Relaxed structures: P4/nmm BiOCl(001) on P42/ncm AuI(001)

5 cells of BiOCl(001) on 4 of AuI(001), with [2-10] along [100]; the film is strained by −1.7% and −1.7% in the plane and +2.7% along its normal. The learned potential PET-MAD placed the film on the substrate, for up to three pairs of terminations. DFT then relaxed up to 6 Å on each side of the interface, with the rest of the substrate held and the rest of the film rigid, and the same atoms of each slab alone.

The interface (24 Au, 30 Bi, 30 Cl, 24 I and 30 O atoms), relaxed in r2SCAN+rVV10:
138
Lattice="8.5554 0 0 0 8.5554 0 0 0 56" pbc="T T F"
I 0 2.143 7.008
I 4.278 2.143 7.008
I 0 6.42 7.008
I 4.278 6.42 7.008
Au 1.066 1.072 9.172
Au 5.344 1.072 9.172
Au 3.212 3.21 9.173
Au 7.49 3.21 9.173
Au 1.066 5.349 9.172
Au 5.344 5.349 9.172
Au 3.212 7.488 9.173
Au 7.49 7.488 9.173
I 2.139 0 11.333
I 6.417 0 11.333
I 2.139 4.278 11.333
I 6.417 4.278 11.333
I 0 2.139 14.04
I 4.278 2.139 14.04
I 0 6.417 14.04
I 4.278 6.417 14.04
Au 3.208 1.069 16.186
Au 7.486 1.069 16.186
Au 1.069 3.208 16.186
Au 5.347 3.208 16.186
Au 3.208 5.347 16.186
Au 7.486 5.347 16.186
Au 1.069 7.486 16.186
Au 5.347 7.486 16.186
I 2.139 0 18.332
I 6.417 0 18.332
I 2.139 4.278 18.332
I 6.417 4.278 18.332
I 0.005 2.142 20.969
I 8.545 6.425 20.997
I 4.29 2.125 21.072
I 4.275 6.412 21.134
Au 1.037 1.095 23.147
Au 7.519 3.177 23.148
Au 1.07 5.381 23.149
Au 5.359 1.031 23.205
Au 3.208 3.235 23.187
Au 5.409 5.282 23.212
Au 7.481 7.456 23.168
Au 3.149 7.551 23.211
I 2.076 0.119 25.345
I 6.479 4.154 25.344
I 2.174 4.39 25.309
I 6.383 8.437 25.34
Cl 0.071 6.544 28.542
Cl 6.925 1.443 28.591
Cl 1.778 3.095 28.605
Cl 5.178 4.852 28.594
Cl 3.522 8.248 28.596
Bi 0.925 0.556 29.972
Bi 4.351 2.27 29.977
Bi 7.773 3.984 29.971
Bi 2.636 5.694 29.971
Bi 6.063 7.402 29.97
O 5.208 0.559 31.248
O 2.639 1.411 31.248
O 0.072 2.269 31.244
O 6.062 3.129 31.248
O 3.491 3.981 31.248
O 0.923 4.835 31.246
O 6.916 5.696 31.246
O 4.349 6.548 31.244
O 1.784 7.399 31.246
O 7.775 8.259 31.246
Bi 6.917 1.415 32.523
Bi 1.782 3.124 32.522
Bi 5.204 4.837 32.523
Bi 0.072 6.547 32.525
Bi 3.495 8.258 32.523
Cl 0.928 0.559 33.886
Cl 4.35 2.27 33.886
Cl 7.772 3.981 33.886
Cl 2.639 5.692 33.886
Cl 6.061 7.403 33.886
Cl 6.917 1.416 36.138
Cl 1.784 3.127 36.138
Cl 5.206 4.838 36.138
Cl 0.073 6.549 36.138
Cl 3.495 8.26 36.138
Bi 0.925 0.561 37.502
Bi 4.347 2.272 37.502
Bi 7.769 3.983 37.502
Bi 2.636 5.694 37.502
Bi 6.058 7.405 37.502
O 5.202 0.56 38.787
O 2.635 1.415 38.785
O 0.069 2.272 38.787
O 6.058 3.126 38.785
O 3.491 3.983 38.787
O 0.924 4.837 38.785
O 6.913 5.694 38.787
O 4.347 6.548 38.785
O 1.78 7.405 38.787
O 7.769 8.259 38.785
Bi 6.916 1.417 40.069
Bi 1.783 3.128 40.069
Bi 5.205 4.839 40.069
Bi 0.072 6.55 40.069
Bi 3.494 8.261 40.069
Cl 0.928 0.559 41.435
Cl 4.35 2.27 41.435
Cl 7.772 3.981 41.435
Cl 2.639 5.692 41.435
Cl 6.061 7.403 41.435
Cl 6.917 1.416 43.686
Cl 1.784 3.127 43.686
Cl 5.206 4.838 43.686
Cl 0.073 6.549 43.686
Cl 3.495 8.26 43.686
Bi 0.923 0.564 45.059
Bi 4.345 2.275 45.059
Bi 7.767 3.986 45.059
Bi 2.634 5.697 45.059
Bi 6.056 7.408 45.059
O 5.201 0.561 46.334
O 2.634 1.418 46.332
O 0.068 2.272 46.334
O 6.056 3.129 46.332
O 3.49 3.983 46.334
O 0.922 4.84 46.332
O 6.912 5.694 46.334
O 4.345 6.551 46.332
O 1.779 7.405 46.334
O 7.767 8.262 46.332
Bi 6.91 1.418 47.611
Bi 1.777 3.129 47.611
Bi 5.199 4.84 47.611
Bi 0.066 6.551 47.611
Bi 3.488 8.262 47.611
Cl 0.92 0.563 49.02
Cl 4.343 2.274 49.02
Cl 7.765 3.985 49.02
Cl 2.632 5.696 49.02
Cl 6.054 7.407 49.02

The strained slab of P4/nmm BiOCl(001) alone (30 Bi, 30 Cl and 30 O atoms), relaxed in r2SCAN+rVV10:
90
Lattice="8.5554 0 0 0 8.5554 0 0 0 33.6" pbc="T T F"
Cl 6.919 1.414 6.566
Cl 1.784 3.128 6.57
Cl 5.207 4.836 6.568
Cl 0.073 6.549 6.568
Cl 3.498 8.26 6.571
Bi 0.928 0.561 7.977
Bi 4.352 2.271 7.978
Bi 7.773 3.982 7.978
Bi 2.639 5.693 7.976
Bi 6.061 7.403 7.978
O 5.206 0.56 9.257
O 2.64 1.418 9.254
O 0.074 2.271 9.257
O 6.063 3.127 9.256
O 3.494 3.983 9.255
O 0.929 4.839 9.255
O 6.917 5.692 9.257
O 4.35 6.548 9.256
O 1.785 7.405 9.254
O 7.773 8.26 9.255
Bi 6.917 1.418 10.531
Bi 1.783 3.13 10.531
Bi 5.205 4.84 10.531
Bi 0.072 6.551 10.532
Bi 3.494 8.264 10.53
Cl 0.932 0.558 11.9
Cl 4.355 2.269 11.9
Cl 7.777 3.98 11.9
Cl 2.644 5.691 11.9
Cl 6.066 7.402 11.9
Cl 6.922 1.416 14.151
Cl 1.789 3.127 14.151
Cl 5.211 4.838 14.151
Cl 0.077 6.549 14.151
Cl 3.5 8.26 14.151
Bi 0.929 0.56 15.516
Bi 4.352 2.271 15.516
Bi 7.774 3.982 15.516
Bi 2.641 5.694 15.516
Bi 6.063 7.405 15.516
O 5.207 0.56 16.801
O 2.64 1.414 16.799
O 0.074 2.271 16.801
O 6.063 3.126 16.799
O 3.496 3.982 16.801
O 0.929 4.837 16.799
O 6.918 5.693 16.801
O 4.351 6.548 16.799
O 1.785 7.404 16.801
O 7.774 8.259 16.799
Bi 6.921 1.416 18.082
Bi 1.788 3.127 18.082
Bi 5.21 4.838 18.082
Bi 0.077 6.549 18.082
Bi 3.499 8.261 18.082
Cl 0.932 0.558 19.449
Cl 4.355 2.269 19.449
Cl 7.777 3.98 19.449
Cl 2.644 5.691 19.449
Cl 6.066 7.402 19.449
Cl 6.922 1.416 21.7
Cl 1.789 3.127 21.7
Cl 5.211 4.838 21.7
Cl 0.077 6.549 21.7
Cl 3.5 8.26 21.7
Bi 0.927 0.564 23.073
Bi 4.35 2.275 23.073
Bi 7.772 3.986 23.073
Bi 2.639 5.697 23.073
Bi 6.061 7.408 23.073
O 5.206 0.561 24.348
O 2.639 1.417 24.346
O 0.073 2.272 24.348
O 6.061 3.128 24.346
O 3.495 3.983 24.348
O 0.927 4.84 24.346
O 6.917 5.694 24.348
O 4.35 6.551 24.346
O 1.784 7.405 24.348
O 7.772 8.262 24.346
Bi 6.915 1.417 25.625
Bi 1.782 3.128 25.625
Bi 5.204 4.839 25.625
Bi 0.071 6.551 25.625
Bi 3.493 8.262 25.625
Cl 0.925 0.562 27.034
Cl 4.348 2.273 27.034
Cl 7.77 3.984 27.034
Cl 2.636 5.696 27.034
Cl 6.059 7.407 27.034
